Relaxed point defects in LaCuSb2 (P4/nmm)

Each is one defect in a periodic cell, named by the atoms that it adds and removes. Nearby atoms may have rearranged, and its site needn't be the most stable one. Unless it was free, the lattice is the bulk crystal's, which may come from another functional.

One La vacancy (Cu12La11Sb24), relaxed in r2SCAN:
47
Lattice="-4.3771 8.7542 0 0 -4.3771 -10.4922 -13.1313 -8.7542 -20.9845" pbc="T T T"
Sb -14.194 -9.888 -29.999
Sb -12.035 -9.869 -26.293
Sb -14.251 -3.271 -26.259
Sb -14.226 -7.652 -26.231
La -14.246 -5.452 -23.594
La -14.228 -1.11 -23.59
Sb -12.042 -7.658 -22.593
Sb -12.02 -3.306 -22.403
Cu -9.961 -7.654 -20.983
Cu -12.036 -5.601 -20.961
Cu -14.235 -3.287 -20.953
Cu -9.752 -3.296 -20.985
Cu -12.053 -1.096 -20.965
Cu -16.425 -0.972 -20.968
Sb -9.869 -5.496 -19.507
Sb -14.263 -1.057 -19.512
Sb -9.841 -1.096 -19.504
La -7.698 -7.661 -18.386
La -12.046 -3.312 -18.411
La -7.661 -3.282 -18.37
Sb -12.05 -1.104 -15.751
Sb -7.669 -5.483 -15.728
Sb -9.863 -3.284 -15.733
Sb -5.456 -3.28 -15.727
Sb -7.651 -1.095 -15.736
Sb -9.85 1.098 -15.742
La -5.483 -5.456 -13.092
La -9.853 -1.105 -13.101
La -5.447 -1.103 -13.117
Sb -7.655 1.095 -12.08
Sb -7.676 -3.264 -11.943
Sb -3.262 -3.3 -11.93
Cu -5.475 -3.272 -10.483
Cu -0.98 -3.296 -10.483
Cu -3.274 -1.079 -10.466
Cu -7.668 -1.006 -10.491
Cu -5.559 1.111 -10.489
Cu -7.633 3.191 -10.488
Sb -5.48 -1.088 -8.998
Sb -5.445 3.308 -8.997
La -3.247 -3.285 -7.895
La -3.272 1.124 -7.91
Sb -3.279 -1.094 -5.255
Sb -3.279 3.293 -5.29
Sb -5.443 5.464 -5.286
La -1.081 -1.089 -2.637
Sb -3.306 5.494 -1.435

One Cu vacancy (Cu11La12Sb24), relaxed in r2SCAN:
47
Lattice="-4.3771 8.7542 0 0 -4.3771 -10.4922 -13.1313 -8.7542 -20.9845" pbc="T T T"
Sb -14.238 -9.877 -29.942
La -12.007 -12.045 -28.93
Sb -12.026 -9.851 -26.238
Sb -14.227 -7.664 -26.233
Sb -14.225 -3.268 -26.229
La -14.225 -5.483 -23.612
La -14.232 -1.071 -23.53
Sb -12.039 -3.278 -22.506
Sb -12.049 -7.658 -22.392
Cu -12.081 -5.445 -20.981
Cu -14.215 -3.376 -20.993
Cu -9.856 -3.2 -20.995
Cu -16.456 -1.112 -20.98
Cu -11.989 -1.106 -20.982
Sb -9.85 -5.455 -19.592
Sb -14.22 -1.112 -19.598
Sb -9.835 -1.073 -19.45
La -7.688 -7.652 -18.427
La -12.035 -3.283 -18.374
La -7.678 -3.286 -18.356
Sb -7.672 -5.473 -15.737
Sb -9.852 -3.275 -15.705
Sb -5.468 -3.281 -15.74
Sb -12.037 -1.096 -15.743
Sb -7.667 -1.1 -15.72
Sb -9.868 1.083 -15.723
La -5.475 -5.456 -13.113
La -5.475 -1.101 -13.113
La -9.847 -1.114 -13.033
Sb -3.283 -3.28 -12.032
Sb -7.654 1.118 -12.004
Sb -7.65 -3.275 -11.902
Cu -5.416 -3.269 -10.484
Cu -1.153 -3.305 -10.484
Cu -7.619 -1.062 -10.489
Cu -3.279 -1.122 -10.488
Cu -5.479 1.086 -10.487
Cu -7.666 3.313 -10.492
Sb -5.457 -1.088 -8.961
Sb -5.492 3.269 -8.965
La -3.268 1.096 -7.884
La -7.663 5.469 -7.848
Sb -3.278 3.286 -5.273
Sb -5.452 5.472 -5.254
Sb -3.283 -1.092 -5.248
La -1.087 -1.086 -2.62
Sb -3.289 5.452 -1.502

One Sb vacancy (Cu12La12Sb23), relaxed in r2SCAN:
47
Lattice="-4.3771 8.7542 0 0 -4.3771 -10.4922 -13.1313 -8.7542 -20.9845" pbc="T T T"
Sb -14.23 -9.836 -29.981
La -12.094 -12.041 -28.871
Sb -11.996 -9.865 -26.241
Sb -14.148 -7.737 -26.23
La -9.845 -9.784 -23.628
La -14.22 -5.532 -23.607
Sb -12.032 -7.666 -22.484
Sb -12.07 -3.28 -22.514
Cu -9.843 -7.674 -20.982
Cu -12.015 -5.459 -20.984
Cu -9.865 -3.322 -20.988
Cu -14.244 -3.24 -20.982
Cu -16.378 -1.132 -20.986
Cu -12.081 -1.098 -20.989
Sb -9.855 -1.105 -19.5
Sb -9.851 -5.5 -19.44
Sb -14.228 -1.071 -19.422
La -7.604 -7.656 -18.375
La -12.041 -3.282 -18.385
La -7.664 -3.28 -18.359
Sb -9.925 -3.201 -15.753
Sb -7.693 -5.496 -15.744
Sb -5.472 -3.288 -15.731
Sb -12.084 -1.068 -15.746
Sb -7.665 -1.066 -15.745
Sb -9.877 1.138 -15.73
La -9.852 -1.08 -13.116
La -5.469 -1.095 -13.112
La -9.856 3.282 -13.098
Sb -7.663 -3.27 -11.999
Sb -3.285 -3.282 -12.002
Sb -7.661 1.089 -11.995
Cu -5.474 -3.275 -10.485
Cu -1.098 -3.277 -10.493
Cu -7.676 -1.089 -10.472
Cu -3.281 -1.062 -10.514
Cu -5.432 1.088 -10.516
Cu -7.657 3.287 -10.497
Sb -5.46 -1.082 -8.988
Sb -5.465 3.271 -9.002
La -3.282 -3.283 -7.88
La -3.276 1.093 -7.844
Sb -3.28 -1.12 -5.239
Sb -3.243 3.324 -5.245
Sb -5.44 5.426 -5.24
La -5.471 7.645 -2.612
Sb -3.244 5.476 -1.57
